Relaxed structures from a DFT study of a free-standing 0.63 nm diameter [2-1-10] nanowire of Os (P63/mmc); 6 atoms per repeat

They can include metastable forms, forms that only their symmetry keeps from distorting, and reference structures, such as a clean host or a free molecule. Many lattices were held, and may come from another functional.

A wire (6 Os atoms), relaxed in PBEsol:
6
Lattice="2.7405 0 0 0 16.2 0 0 -8.1 14.0296" pbc="T F F"
Os 1.37 3.232 4.964
Os 0 5.327 4.958
Os 0 2.455 7.015
Os 1.37 4.727 7.015
Os 1.37 3.232 9.065
Os 0 5.327 9.072

A wire (6 Os atoms), relaxed in r2SCAN:
6
Lattice="2.7405 0 0 0 16.2 0 0 -8.1 14.0296" pbc="T F F"
Os 0 5.331 4.95
Os 1.37 3.23 4.958
Os 0 2.446 7.015
Os 1.37 4.733 7.015
Os 1.37 3.23 9.071
Os 0 5.331 9.08

A wire (6 Os atoms, net moment 0.8 μB), relaxed in r2SCAN:
6
Lattice="2.7405 0 0 0 16.2 0 0 -8.1 14.0296" pbc="T F F"
Os 0 5.33 4.947
Os 1.37 3.229 4.96
Os 0 2.444 7.015
Os 1.37 4.737 7.015
Os 1.37 3.229 9.07
Os 0 5.33 9.082
